Relaxed structures from a DFT study of these cases:
- an O vacancy with added NH near the interface of amorphous HfO2 on amorphous In2O3
- an O vacancy near the interface of amorphous HfO2 on amorphous In2O3

They can include metastable forms and reference structures, such as a clean host or a free molecule. Learned potentials proposed many of the starting structures, and made any amorphous part.

A periodic cell (HHf40In52NO157, charge +3, net moment 1 μB), relaxed in r2SCAN:
251
Lattice="11 0 0 0 11 0 0 0 26.2338" pbc="T T T"
O 10.871 9.461 0.021
Hf 7.71 8.123 0.214
Hf 5.566 5.463 0.338
O 9.516 7.142 0.303
O 5.837 9.464 0.254
O 10.967 4.54 0.467
In 1.833 5.615 0.525
In 9.784 0.184 0.612
O 1.072 0.769 0.554
O 3.876 6.428 0.58
O 7.718 0.861 0.725
O 2.704 3.63 0.983
O 2.714 9.552 1.189
In 0.752 2.789 1.263
In 5.748 0.331 1.389
In 4.374 8.287 1.418
O 3.792 1.23 1.585
O 6.478 7.199 1.654
O 8.643 9.356 1.667
O 9.899 1.94 1.849
In 10.659 8.37 1.91
In 7.939 2.872 2.032
O 5.583 4.592 2.114
O 1.484 7.221 2.103
In 2.138 0.145 2.455
O 6.118 2.008 2.632
In 4.195 3.042 2.688
O 1.1 5.079 2.859
O 8.257 4.746 2.996
O 0.209 10.205 3.073
O 1.4 2.036 3.209
O 5.622 10.152 3.221
In 7.483 9.171 3.349
In 6.503 5.941 3.449
O 4.28 7.519 3.416
In 10.139 5.387 3.557
O 10.037 7.497 3.742
In 10.319 1.446 3.873
In 2.47 6.473 3.876
O 8.288 2.029 4.082
O 3.523 4.504 4.165
O 7.183 7.565 4.517
O 2.688 10.582 4.49
In 6.366 0.962 4.551
O 4.366 2.001 4.634
O 10.492 3.486 4.606
In 1.603 3.644 4.632
In 4.265 9.08 4.862
O 7.913 10.455 4.915
In 0.812 9.613 5.045
O 2.269 8.08 5.315
O 6.441 5.008 5.404
In 8.323 3.61 5.482
O 9.277 5.499 5.645
O 1.346 5.595 5.597
O 10.735 0.511 5.667
In 8.979 7.528 5.67
In 4.827 3.71 5.806
In 3.223 0.885 6.112
O 6.719 2.398 6.197
O 5.128 10.693 6.151
O 1.853 2.59 6.42
O 10.379 8.92 6.466
O 4.645 7.907 6.647
In 9.014 10.589 6.632
In 10.805 4.974 7.001
In 2.671 6.759 7.037
In 6.054 6.328 7.125
O 4.212 5.188 7.241
O 7.592 7.894 7.197
O 9.686 3.127 7.367
In 0.357 1.598 7.508
O 4.234 2.319 7.451
O 1.898 10.895 7.565
In 6.033 1.347 7.83
In 5.778 9.308 7.867
O 7.441 10.759 8.063
O 1.6 5.058 8.163
O 10.095 6.505 8.266
O 10.149 0.114 8.377
In 2.978 3.607 8.487
O 7.329 5.149 8.575
O 1.728 7.733 8.612
In 0.373 9.282 8.556
O 4.747 10.921 8.975
In 8.28 7.173 9.099
O 5.977 7.628 9.138
O 1.54 2.159 9.346
In 8.732 3.479 9.291
In 2.696 0.324 9.533
O 6.689 2.37 9.554
In 0.677 6.11 9.691
O 9.585 8.852 9.709
O 10.457 4.385 9.958
In 8.671 10.806 9.968
In 6.079 4.467 10.132
O 4.092 4.095 10.155
O 1.34 10.028 10.432
O 9.38 1.81 10.617
In 5.658 0.782 10.786
O 6.752 9.992 10.836
In 0.386 2.902 11.052
O 7.943 7.296 11.231
In 5.721 8 11.183
O 3.673 1.015 11.284
O 7.852 4.261 11.28
O 3.595 7.432 11.303
O 1.678 4.717 11.52
O 0.475 7.173 11.451
O 5.735 5.87 11.728
In 3.654 5.377 11.801
In 9.698 8.289 11.831
In 2.011 8.64 11.809
O 9.07 10.334 12.056
In 8.312 2.587 12.399
O 6.704 1.25 12.481
In 7.697 5.818 12.741
O 1.058 1.688 12.766
O 10.241 3.683 12.844
In 3.181 2.11 12.93
In 0.244 5.521 12.91
In 10.575 0.071 13.24
O 4.316 3.787 13.176
O 5.811 8.802 13.171
In 7.232 10.338 13.198
O 0.17 9.081 13.303
O 9.545 6.763 13.463
O 3.029 9.103 13.579
O 9.287 1.583 14.005
O 7.218 3.503 14.16
N 4.277 6.189 14.306
O 1.367 4.225 14.38
H 1.59 7.589 14.436
O 1.107 6.739 14.511
O 3.697 1.024 14.605
Hf 0.105 2.703 14.617
O 6.669 6.023 14.559
Hf 4.585 8.326 14.725
O 8.711 9.311 14.672
Hf 5.425 4.25 14.851
In 2.229 10.501 14.883
O 6.894 0.376 15.15
O 0.486 0.587 15.122
Hf 10.327 8.149 15.138
Hf 7.964 2.217 15.621
Hf 2.481 5.429 15.634
O 9.655 3.648 15.665
O 1.167 8.873 15.73
O 6.254 8.493 15.844
O 3.585 3.807 15.947
O 3.871 9.811 16.103
Hf 4.946 0.676 16.234
O 9.224 6.544 16.244
O 3.346 7.224 16.239
O 5.918 2.614 16.27
Hf 7.151 6.856 16.484
Hf 8.04 10.087 16.507
O 9.134 0.835 16.59
O 0.892 2.465 16.615
O 5.723 5.34 16.711
O 10.007 9.358 16.886
Hf 9.384 4.747 17.32
Hf 0.076 0.785 17.412
O 1.731 5.069 17.388
Hf 2.249 8.529 17.399
O 8.044 3.231 17.498
O 6.24 10.739 17.503
O 3.651 1.193 17.651
Hf 2.561 3.071 17.722
O 7.825 8.362 17.783
O 1.515 10.417 17.86
Hf 6.259 3.996 18.049
O 0.657 7.49 18.143
O 7.657 5.631 18.258
O 4.4 3.471 18.567
O 10.613 4.462 18.798
Hf 9.903 8.62 18.829
O 8.478 10.376 18.81
O 10.073 1.562 19.042
O 1.487 1.661 18.97
Hf 6.562 9.665 19.148
O 3.159 9.035 19.191
Hf 2.919 0.133 19.406
Hf 1.198 5.838 19.422
O 5.829 7.826 19.374
O 3.137 6.279 19.576
O 2.123 3.89 19.653
O 9.061 7.194 19.92
O 4.952 10.688 19.935
O 6.141 4.468 20.107
Hf 0.226 2.926 20.156
Hf 7.145 6.404 20.252
O 10.502 9.887 20.253
Hf 8.935 0.587 20.433
Hf 4.099 3.657 20.549
Hf 4.024 7.672 20.527
O 7.2 1.782 20.594
O 0.513 7.404 20.68
O 3.672 1.691 20.78
O 7.195 10.215 21.06
O 0.284 4.894 21.205
O 1.932 10.73 21.214
O 8.441 5.116 21.294
O 9.578 2.471 21.351
O 5.475 6.657 21.527
Hf 5.63 0.758 21.556
Hf 7.459 3.472 21.839
Hf 0.846 9.085 21.757
Hf 9.901 6.512 21.866
O 1.091 2.45 22.001
O 3.2 4.708 22
O 7.808 7.563 22.015
O 2.785 8.051 22.066
O 5.375 2.833 22.161
O 9.327 0.1 22.373
O 10.017 8.502 22.661
O 4.251 10.906 22.737
Hf 2.469 1.039 22.836
Hf 8.054 9.538 22.894
Hf 1.324 4.416 23.04
O 6.466 4.767 23.201
O 0.654 6.427 23.237
Hf 10.236 1.756 23.29
Hf 6.485 6.784 23.403
O 6.784 0.305 23.502
O 8.226 2.768 23.522
Hf 4.454 4.37 23.628
O 6.167 8.814 23.646
O 0.81 0.554 23.813
O 3.003 2.791 23.823
O 1.162 8.995 23.85
O 9.217 6.251 23.922
O 10.78 3.614 24.046
O 4.566 6.405 24
Hf 2.631 7.283 24.025
O 2.501 5.194 24.538
Hf 5.03 10.279 24.536
Hf 10.477 7.835 24.709
O 8.588 8.992 24.812
O 3.135 0.383 24.887
O 3.535 8.875 24.949
O 9.358 1.091 25.015
Hf 7.432 1.754 25.095
In 9.401 4.706 25.335
O 6.892 6.534 25.438
O 4.986 3.859 25.523
O 5.488 1.107 25.569
O 1.286 7.332 25.646
Hf 1.792 10.034 25.581
In 3.576 2.203 25.868
O 7.835 3.576 26.187

A periodic cell (HHf40In52NO157, charge +3, net moment 1 μB), relaxed in r2SCAN:
251
Lattice="11 0 0 0 11 0 0 0 26.2338" pbc="T T T"
O 10.87 9.457 0.013
Hf 7.711 8.113 0.217
Hf 5.551 5.47 0.333
O 9.518 7.148 0.313
O 5.833 9.463 0.255
O 10.962 4.53 0.444
O 1.06 0.772 0.547
In 1.823 5.606 0.521
In 9.786 0.179 0.628
O 3.859 6.43 0.573
O 7.716 0.849 0.727
O 2.696 3.626 0.978
O 2.703 9.559 1.181
In 0.739 2.788 1.257
In 5.74 0.333 1.388
In 4.357 8.29 1.41
O 3.782 1.231 1.581
O 6.453 7.197 1.641
O 8.627 9.35 1.673
O 9.883 1.946 1.859
In 10.647 8.365 1.907
In 7.924 2.882 2.03
O 5.572 4.593 2.107
O 1.47 7.217 2.09
In 2.119 0.151 2.45
O 6.106 2.009 2.631
In 4.182 3.046 2.683
O 1.075 5.08 2.847
O 8.251 4.775 2.944
O 0.186 10.213 3.05
O 1.378 2.043 3.205
O 5.593 10.167 3.229
In 6.499 5.943 3.439
O 4.251 7.539 3.413
In 7.458 9.196 3.353
In 10.118 5.399 3.557
O 10.054 7.515 3.766
In 10.295 1.48 3.887
In 2.446 6.486 3.869
O 8.26 2.068 4.098
O 3.504 4.516 4.152
O 7.179 7.571 4.498
O 2.644 10.603 4.498
In 6.333 0.984 4.565
O 4.339 2.013 4.638
O 10.48 3.509 4.632
In 1.592 3.654 4.62
In 4.219 9.103 4.855
O 7.873 10.482 4.921
In 0.758 9.614 5.023
O 2.225 8.098 5.304
O 6.411 5.02 5.402
In 8.282 3.619 5.52
O 9.232 5.51 5.623
O 1.325 5.61 5.579
O 10.698 0.52 5.668
In 8.954 7.54 5.681
In 4.793 3.728 5.808
In 3.181 0.901 6.128
O 6.68 2.405 6.223
O 5.072 10.709 6.169
O 1.814 2.603 6.413
O 10.341 8.945 6.474
O 4.594 7.934 6.641
In 8.967 10.609 6.643
In 10.774 4.976 6.957
In 2.623 6.787 7.033
In 6.006 6.362 7.116
O 4.167 5.218 7.224
O 7.545 7.917 7.181
O 9.639 3.154 7.381
In 0.321 1.621 7.512
O 4.192 2.353 7.458
O 1.865 10.934 7.609
In 5.986 1.39 7.883
In 5.706 9.359 7.864
O 1.545 5.073 8.144
O 7.389 10.789 8.076
O 10.018 6.479 8.239
O 10.099 0.15 8.38
In 2.943 3.647 8.495
O 7.273 5.185 8.584
O 1.659 7.749 8.609
In 0.347 9.337 8.55
O 4.702 10.982 9.037
In 8.226 7.208 9.087
O 5.921 7.693 9.124
O 1.492 2.206 9.345
In 8.69 3.531 9.309
In 2.662 0.399 9.594
O 6.627 2.422 9.598
In 0.598 6.114 9.66
O 9.542 8.873 9.689
O 10.411 4.404 10.019
In 8.619 10.842 9.974
O 4.04 4.199 10.143
In 6.032 4.513 10.155
O 1.298 10.069 10.431
O 9.32 1.852 10.612
In 5.578 0.881 10.879
O 6.688 10.077 10.886
In 0.347 2.89 11.07
O 7.847 7.347 11.214
In 5.668 8.077 11.164
O 7.802 4.314 11.314
O 3.549 7.5 11.278
O 3.593 1.162 11.359
O 0.393 7.15 11.425
O 1.653 4.732 11.556
O 5.676 5.95 11.713
In 1.912 8.615 11.74
In 3.616 5.43 11.833
In 9.623 8.285 11.815
O 9.054 10.338 12.035
In 8.306 2.644 12.421
O 6.705 1.311 12.535
O 0.965 1.603 12.738
In 7.584 5.87 12.774
O 10.244 3.678 12.884
In 0.176 5.525 12.917
In 3.036 2.281 13.044
O 4.428 3.794 13.139
O 5.689 8.913 13.175
In 7.228 10.371 13.191
O 0.175 9.012 13.258
In 10.534 10.995 13.29
O 9.432 6.777 13.416
O 2.876 8.91 13.689
O 9.271 1.575 14.002
O 7.267 3.647 14.226
O 1.628 3.907 14.245
N 4.062 6.162 14.209
H 2.186 8.432 14.221
O 3.7 1.046 14.603
Hf 0.133 2.645 14.6
O 6.418 6.195 14.552
O 8.775 9.339 14.631
O 0.794 6.441 14.705
Hf 4.737 8.2 14.782
Hf 5.389 4.272 14.877
In 2.288 10.575 15.047
O 6.932 0.374 15.147
O 0.475 0.541 15.128
Hf 10.419 8.049 15.093
Hf 7.994 2.22 15.607
Hf 2.372 5.421 15.567
O 9.728 3.626 15.673
O 1.25 8.806 15.662
O 6.372 8.518 15.86
O 3.608 3.827 15.968
O 3.993 9.761 16.018
Hf 5.018 0.665 16.21
O 9.177 6.489 16.219
O 3.371 7.156 16.238
O 5.944 2.601 16.253
Hf 7.192 6.832 16.54
Hf 8.103 10.052 16.474
O 9.163 0.823 16.585
O 0.933 2.412 16.609
O 5.773 5.316 16.743
O 10.053 9.29 16.863
Hf 9.422 4.716 17.315
Hf 0.097 0.763 17.419
O 1.72 5.025 17.376
Hf 2.255 8.446 17.391
O 8.081 3.208 17.49
O 6.29 10.731 17.498
O 3.692 1.152 17.62
Hf 2.603 3.065 17.692
O 1.592 10.397 17.738
O 7.866 8.337 17.808
Hf 6.298 3.961 18.064
O 0.665 7.447 18.123
O 7.697 5.598 18.29
O 4.441 3.419 18.568
O 10.631 4.429 18.81
Hf 9.921 8.595 18.827
O 8.526 10.352 18.804
O 10.094 1.548 19.042
O 1.514 1.616 18.964
Hf 6.601 9.645 19.132
O 3.162 9.011 19.158
Hf 2.955 0.107 19.375
Hf 1.219 5.797 19.415
O 5.851 7.804 19.353
O 3.151 6.277 19.543
O 2.156 3.859 19.64
O 9.076 7.184 19.935
O 4.973 10.64 19.931
O 6.158 4.446 20.117
Hf 0.257 2.893 20.152
O 10.555 9.875 20.227
Hf 7.161 6.385 20.264
Hf 8.957 0.57 20.43
Hf 4.124 3.619 20.545
Hf 4.042 7.66 20.508
O 7.22 1.762 20.586
O 0.531 7.38 20.659
O 3.705 1.653 20.764
O 7.223 10.195 21.048
O 0.314 4.867 21.199
O 1.967 10.701 21.201
O 8.463 5.094 21.296
O 9.603 2.445 21.351
Hf 5.65 0.728 21.549
O 5.484 6.653 21.522
Hf 0.87 9.061 21.742
Hf 7.476 3.451 21.839
Hf 9.924 6.489 21.862
O 1.117 2.421 21.993
O 3.223 4.686 21.987
O 7.818 7.54 22.022
O 2.803 8.029 22.052
O 5.395 2.803 22.162
O 9.349 0.073 22.366
O 10.032 8.482 22.649
O 4.269 10.887 22.734
Hf 2.488 1.013 22.825
Hf 8.067 9.517 22.89
Hf 1.346 4.393 23.031
O 6.476 4.754 23.188
O 0.675 6.408 23.219
Hf 10.252 1.729 23.291
Hf 6.489 6.773 23.407
O 6.8 0.287 23.493
O 8.245 2.756 23.524
Hf 4.467 4.352 23.622
O 6.173 8.801 23.642
O 0.829 0.529 23.809
O 3.016 2.774 23.812
O 1.172 8.976 23.84
O 9.24 6.233 23.924
O 10.8 3.588 24.033
O 4.574 6.388 24.002
Hf 2.636 7.267 24.019
O 2.513 5.178 24.528
Hf 5.036 10.265 24.538
Hf 10.481 7.823 24.706
O 8.589 8.97 24.805
O 3.144 0.373 24.883
O 3.537 8.864 24.947
O 9.369 1.067 25.014
Hf 7.442 1.732 25.092
In 9.401 4.666 25.307
O 6.901 6.518 25.437
O 4.986 3.854 25.523
O 5.493 1.099 25.561
O 1.284 7.314 25.635
Hf 1.788 10.031 25.567
In 3.575 2.198 25.863
O 7.84 3.55 26.174

A periodic cell (HHf40In52NO157, charge +4), relaxed in r2SCAN:
251
Lattice="11 0 0 0 11 0 0 0 26.2338" pbc="T T T"
Hf 7.69 8.1 0.242
Hf 5.71 5.384 0.342
O 9.519 7.14 0.288
O 5.766 9.392 0.303
O 10.947 4.565 0.437
In 1.832 5.625 0.538
O 3.971 6.318 0.467
O 1.001 0.836 0.556
In 9.771 0.202 0.689
O 7.672 0.879 0.762
O 2.683 3.643 0.971
O 2.721 9.734 1.072
In 4.077 8.207 1.278
In 5.674 0.29 1.419
In 0.714 2.873 1.375
O 3.751 1.268 1.595
O 6.624 6.996 1.575
O 8.651 9.369 1.629
In 10.799 8.301 1.846
O 9.855 1.983 1.923
O 1.678 7.276 1.982
In 7.872 2.859 2.064
O 5.615 4.529 2.127
In 2.088 0.17 2.451
O 6.08 1.96 2.669
In 4.194 3.044 2.692
O 1.01 4.789 2.872
O 0.207 10.151 3.022
O 8.193 4.686 3.164
O 1.318 1.969 3.279
O 4.343 7.463 3.308
In 7.507 9.273 3.311
O 5.613 10.19 3.289
In 6.314 6.039 3.443
In 10.133 5.351 3.535
In 2.397 6.427 3.727
O 10.118 7.459 3.684
In 10.263 1.496 3.969
O 8.237 2.02 4.117
O 3.522 4.534 4.127
O 7.174 7.636 4.425
O 2.675 10.584 4.496
In 6.332 0.972 4.607
In 1.616 3.61 4.601
O 4.317 2.032 4.656
In 4.263 9.071 4.759
O 10.45 3.489 4.856
O 7.933 10.473 4.928
In 0.796 9.567 4.976
O 2.287 8.054 5.177
In 8.146 3.766 5.294
O 6.334 5.115 5.386
O 1.349 5.609 5.522
In 8.953 7.581 5.543
O 9.22 5.563 5.644
O 10.757 0.483 5.701
In 4.776 3.743 5.811
In 3.214 0.891 6.127
O 5.109 10.735 6.14
O 6.674 2.508 6.205
O 1.865 2.62 6.435
O 10.392 8.883 6.445
O 4.626 7.964 6.589
In 9.031 10.562 6.642
In 10.812 4.851 6.795
In 2.648 6.765 6.896
In 6.01 6.403 7.113
O 7.607 7.96 7.118
O 4.156 5.239 7.218
In 0.358 1.636 7.533
O 4.228 2.344 7.481
O 9.838 3.161 7.641
O 1.924 10.953 7.648
In 5.74 9.441 7.778
In 6.077 1.488 7.911
O 7.447 10.849 8.032
O 1.508 5.055 8.118
O 10.164 0.123 8.395
O 9.829 6.021 8.417
O 1.641 7.752 8.434
In 2.951 3.663 8.453
In 0.487 9.438 8.531
O 7.232 5.251 8.579
In 8.235 7.293 9.023
O 5.986 7.792 9.056
O 4.765 10.993 9.052
O 1.545 2.201 9.363
In 9.021 4.032 9.363
In 0.595 6.26 9.505
In 2.766 0.44 9.616
O 9.704 8.782 9.634
O 6.599 2.398 9.697
In 8.698 10.924 9.93
O 4.094 4.22 10.077
In 6.111 4.442 10.132
O 1.455 10.036 10.448
O 10.678 4.624 10.544
O 9.436 1.959 10.578
O 6.85 10.198 10.835
In 5.616 0.913 10.9
In 0.432 2.722 11.104
In 5.791 8.074 11.072
O 7.928 7.37 11.181
O 3.671 7.459 11.224
O 7.932 4.389 11.283
O 3.642 1.254 11.408
O 0.623 7.115 11.402
In 3.66 5.417 11.717
O 5.745 5.918 11.699
In 9.768 8.238 11.742
In 2.089 8.627 11.799
O 1.926 4.25 11.923
O 9.223 10.298 11.945
In 8.405 2.671 12.356
O 6.76 1.414 12.557
In 0.128 5.374 12.612
O 0.965 1.475 12.8
In 7.6 5.923 12.781
In 2.988 2.434 13.036
O 10.276 3.554 13.017
O 5.996 8.951 12.993
In 7.42 10.505 13.117
O 0.303 8.937 13.33
In 10.599 10.9 13.314
O 4.244 4.147 13.425
O 9.52 6.746 13.372
O 3.139 8.775 13.633
O 9.224 1.459 13.99
H 1.595 7.259 14.123
O 7.297 3.748 14.235
O 1.558 3.664 14.411
O 1.05 6.486 14.368
O 6.269 6.331 14.534
O 3.619 1.071 14.581
Hf 5.03 8.358 14.564
O 8.916 9.424 14.592
Hf 0.069 2.421 14.687
In 2.369 10.317 14.864
Hf 5.482 4.319 14.954
O 6.925 0.372 15.128
Hf 10.393 8.11 15.114
O 0.545 0.32 15.19
N 3.748 6.719 15.312
Hf 2.231 5.09 15.537
Hf 7.97 2.211 15.579
O 9.72 3.55 15.696
O 6.6 8.606 15.767
O 4.213 9.76 15.83
O 1.353 8.633 15.852
O 3.646 3.862 16.11
O 9.179 6.488 16.139
Hf 4.951 0.68 16.16
O 5.94 2.619 16.212
O 3.197 6.992 16.405
Hf 8.068 10.083 16.491
O 9.167 0.85 16.57
Hf 7.23 6.859 16.551
O 0.893 2.256 16.67
O 5.768 5.36 16.775
O 10.028 9.308 16.864
Hf 9.427 4.685 17.301
O 1.4 4.87 17.266
Hf 0.033 0.646 17.485
O 8.046 3.204 17.48
O 6.256 10.758 17.477
O 3.562 1.048 17.582
Hf 2.02 8.344 17.733
Hf 2.549 2.967 17.755
O 7.847 8.338 17.832
Hf 6.283 3.947 18.087
O 0.36 7.309 18.119
O 1.325 10.183 18.134
O 7.712 5.6 18.267
O 4.444 3.277 18.599
O 8.464 10.387 18.785
O 10.497 4.366 18.884
Hf 9.806 8.616 18.879
O 1.508 1.606 19.032
O 10.077 1.498 19.082
O 2.843 6.611 19.126
O 3.321 9.104 19.141
Hf 6.524 9.699 19.143
O 5.808 7.836 19.325
Hf 1.035 5.743 19.429
Hf 2.943 0.121 19.472
O 2.148 3.922 19.595
O 4.991 10.78 19.943
O 9.01 7.196 19.968
O 6.119 4.451 20.091
Hf 0.209 2.855 20.198
Hf 7.12 6.393 20.265
O 10.399 9.867 20.326
Hf 3.957 7.613 20.429
Hf 8.913 0.56 20.483
O 7.194 1.784 20.625
Hf 4.129 3.557 20.579
O 0.467 7.383 20.638
O 3.608 1.647 20.865
O 7.204 10.203 21.058
O 0.263 4.845 21.205
O 1.898 10.684 21.224
O 8.425 5.091 21.281
O 9.569 2.431 21.387
O 5.399 6.641 21.429
Hf 5.662 0.732 21.636
Hf 0.797 9.053 21.756
Hf 7.453 3.466 21.879
O 3.202 4.725 21.901
Hf 9.867 6.481 21.898
O 1.082 2.419 22.006
O 7.746 7.529 22.027
O 2.755 8.03 21.962
O 5.372 2.804 22.175
O 9.296 0.091 22.433
O 9.971 8.467 22.657
O 4.235 10.866 22.744
Hf 2.47 1.024 22.836
Hf 8.037 9.514 22.921
Hf 1.32 4.386 23.033
O 6.408 4.802 23.139
O 0.683 6.426 23.154
Hf 10.21 1.739 23.353
Hf 6.374 6.821 23.381
O 6.765 0.325 23.516
O 8.202 2.803 23.577
Hf 4.406 4.394 23.623
O 6.123 8.848 23.621
O 2.97 2.815 23.772
O 1.132 9.002 23.813
O 0.799 0.554 23.854
O 9.269 6.22 23.92
O 4.473 6.446 23.876
O 10.769 3.615 24.028
Hf 2.565 7.286 23.98
O 2.496 5.189 24.496
Hf 4.984 10.26 24.576
Hf 10.446 7.838 24.718
O 8.558 8.974 24.807
O 3.125 0.44 24.852
O 3.468 8.885 24.937
O 9.321 1.117 25.074
Hf 7.384 1.764 25.144
In 9.383 4.695 25.341
O 6.88 6.55 25.342
O 5.008 3.823 25.465
Hf 1.714 10.141 25.525
O 5.459 1.069 25.603
O 1.243 7.285 25.592
In 3.547 2.233 25.874
O 7.747 3.65 26.23
O 10.852 9.478 26.223

A periodic cell (HHf40In52NO157, charge +4), relaxed in r2SCAN:
251
Lattice="11 0 0 0 11 0 0 0 26.2338" pbc="T T T"
Hf 7.71 8.116 0.224
Hf 5.623 5.443 0.321
O 9.52 7.151 0.288
O 5.805 9.447 0.266
O 10.958 4.567 0.406
O 3.909 6.393 0.483
O 1.029 0.832 0.557
In 1.808 5.656 0.553
In 9.801 0.213 0.68
O 7.694 0.881 0.761
O 2.691 3.665 0.969
O 2.752 9.693 1.095
In 4.231 8.261 1.325
In 5.688 0.332 1.397
In 0.727 2.888 1.376
O 3.754 1.276 1.579
O 6.509 7.121 1.581
O 8.655 9.369 1.633
O 9.87 1.996 1.91
In 10.749 8.324 1.861
In 7.885 2.868 2.043
O 1.56 7.249 2.023
O 5.587 4.577 2.097
In 2.096 0.165 2.442
O 6.074 2.001 2.654
In 4.18 3.066 2.675
O 0.977 4.766 2.866
O 0.186 10.178 3.02
O 8.177 4.704 3.144
O 5.589 10.187 3.244
O 1.324 1.967 3.279
O 4.303 7.471 3.34
In 7.481 9.265 3.298
In 6.309 6.045 3.432
In 10.118 5.373 3.545
In 2.373 6.441 3.736
O 10.056 7.48 3.701
In 10.261 1.495 3.953
O 8.23 2.018 4.094
O 3.498 4.54 4.119
O 7.132 7.644 4.433
O 2.653 10.583 4.491
In 6.311 0.977 4.586
O 4.3 2.031 4.638
In 1.595 3.612 4.601
In 4.231 9.075 4.776
O 10.426 3.49 4.853
O 7.891 10.47 4.922
In 0.764 9.578 4.975
O 2.244 8.064 5.196
In 8.125 3.759 5.279
O 6.311 5.11 5.376
O 1.31 5.612 5.51
O 9.186 5.563 5.637
In 8.909 7.584 5.559
O 10.73 0.488 5.696
In 4.753 3.74 5.799
In 3.19 0.894 6.116
O 5.082 10.727 6.126
O 6.656 2.497 6.19
O 1.841 2.621 6.434
O 10.354 8.892 6.449
O 4.585 7.96 6.6
In 8.998 10.581 6.632
In 10.773 4.844 6.79
In 2.604 6.766 6.905
In 5.967 6.395 7.111
O 7.557 7.952 7.127
O 4.116 5.234 7.203
In 0.333 1.637 7.536
O 4.205 2.346 7.47
O 9.803 3.152 7.633
O 1.895 10.954 7.635
In 5.711 9.436 7.778
In 6.052 1.488 7.904
O 7.417 10.848 8.032
O 1.47 5.049 8.104
O 10.133 0.124 8.387
In 2.921 3.663 8.443
O 9.781 6.009 8.414
O 1.6 7.737 8.46
In 0.441 9.426 8.512
O 7.187 5.248 8.581
In 8.185 7.281 9.031
O 4.74 10.993 9.047
O 5.928 7.792 9.065
O 1.518 2.208 9.368
In 8.988 4.008 9.369
In 0.543 6.224 9.509
In 2.738 0.445 9.602
O 9.65 8.779 9.626
O 6.558 2.4 9.692
In 8.675 10.921 9.928
O 4.047 4.254 10.068
In 6.067 4.44 10.134
O 1.41 10.049 10.41
O 9.403 1.964 10.569
O 10.633 4.609 10.557
O 6.82 10.184 10.846
In 5.593 0.907 10.901
In 0.407 2.726 11.128
In 5.745 8.092 11.08
O 7.858 7.379 11.187
O 7.885 4.377 11.285
O 3.628 7.489 11.323
O 3.617 1.249 11.399
O 0.544 7.099 11.387
In 3.63 5.422 11.738
O 5.704 5.934 11.696
In 9.7 8.238 11.739
In 1.979 8.614 11.739
O 1.892 4.284 11.944
O 9.205 10.308 11.935
In 8.391 2.668 12.36
O 6.745 1.41 12.552
In 0.102 5.401 12.682
O 0.945 1.441 12.809
In 7.554 5.897 12.779
In 2.984 2.43 13.029
O 10.276 3.545 13.015
O 5.842 9.037 13.004
In 7.4 10.5 13.115
O 0.303 8.913 13.285
O 4.282 4.105 13.384
O 9.44 6.757 13.352
In 10.552 10.855 13.37
O 3 8.786 13.685
O 9.216 1.462 13.99
H 2.334 8.262 14.184
O 7.285 3.767 14.253
O 1.62 3.588 14.414
O 6.199 6.343 14.547
O 0.819 6.381 14.513
O 3.684 1.081 14.578
Hf 5.096 8.306 14.616
O 8.96 9.436 14.559
Hf 0.077 2.415 14.672
Hf 5.434 4.302 14.978
In 2.398 10.462 15.004
O 6.954 0.369 15.121
Hf 10.502 8.007 15.066
O 0.532 0.329 15.215
N 3.694 6.692 15.237
Hf 2.118 5.143 15.49
Hf 7.987 2.218 15.577
O 9.735 3.541 15.686
O 6.67 8.586 15.743
O 1.429 8.637 15.808
O 4.232 9.73 15.834
O 3.629 3.912 16.104
Hf 5.019 0.67 16.167
O 5.948 2.608 16.222
O 9.186 6.448 16.151
O 3.255 6.956 16.39
Hf 8.144 10.06 16.457
O 9.193 0.845 16.567
Hf 7.27 6.834 16.582
O 0.908 2.265 16.671
O 5.803 5.346 16.792
O 10.066 9.256 16.842
Hf 9.469 4.667 17.3
O 1.373 4.879 17.266
Hf 0.061 0.663 17.498
O 3.587 1.052 17.545
O 8.074 3.195 17.479
O 6.302 10.73 17.456
Hf 2.58 3 17.716
Hf 2.086 8.342 17.712
O 7.869 8.327 17.837
Hf 6.316 3.938 18.099
O 0.424 7.334 18.116
O 1.408 10.206 18.053
O 7.749 5.586 18.286
O 4.473 3.266 18.59
O 8.511 10.378 18.775
O 10.513 4.373 18.908
Hf 9.844 8.61 18.863
O 1.535 1.61 19.023
O 10.096 1.517 19.078
O 2.888 6.602 19.12
Hf 6.567 9.69 19.129
O 3.329 9.1 19.167
O 5.831 7.833 19.331
Hf 1.069 5.745 19.419
Hf 2.974 0.131 19.453
O 2.181 3.929 19.578
O 5.028 10.792 19.905
O 9.045 7.196 19.964
O 6.136 4.456 20.097
Hf 0.244 2.859 20.194
Hf 7.15 6.395 20.268
O 10.46 9.871 20.293
Hf 3.986 7.601 20.439
Hf 8.943 0.562 20.471
O 7.224 1.786 20.608
Hf 4.147 3.558 20.565
O 0.502 7.378 20.641
O 3.638 1.646 20.852
O 7.231 10.204 21.043
O 0.303 4.851 21.206
O 1.934 10.683 21.213
O 8.45 5.094 21.285
O 9.6 2.43 21.382
O 5.434 6.642 21.449
Hf 5.682 0.735 21.61
Hf 0.832 9.054 21.75
Hf 7.48 3.463 21.871
O 3.23 4.731 21.896
Hf 9.897 6.485 21.891
O 1.117 2.422 22
O 7.775 7.537 22.018
O 2.785 8.014 21.973
O 5.398 2.804 22.162
O 9.326 0.085 22.414
O 10 8.475 22.649
O 4.261 10.87 22.726
Hf 2.493 1.018 22.831
Hf 8.056 9.518 22.908
Hf 1.343 4.391 23.031
O 6.442 4.791 23.147
O 0.684 6.425 23.176
Hf 10.239 1.731 23.341
Hf 6.43 6.808 23.391
O 6.789 0.316 23.497
O 8.23 2.794 23.564
Hf 4.435 4.392 23.61
O 6.151 8.836 23.621
O 0.823 0.548 23.84
O 2.996 2.814 23.769
O 1.162 9.001 23.808
O 9.258 6.232 23.913
O 4.528 6.436 23.919
O 10.788 3.611 24.013
Hf 2.604 7.287 23.992
O 2.521 5.196 24.485
Hf 5.014 10.273 24.556
Hf 10.469 7.842 24.709
O 8.574 8.979 24.799
O 3.144 0.431 24.853
O 3.505 8.893 24.921
O 9.347 1.098 25.058
Hf 7.417 1.76 25.134
In 9.391 4.684 25.312
O 6.9 6.539 25.374
O 4.997 3.854 25.475
Hf 1.754 10.11 25.539
O 5.479 1.101 25.576
O 1.268 7.314 25.592
In 3.547 2.241 25.863
O 7.792 3.61 26.205
O 10.869 9.483 26.218
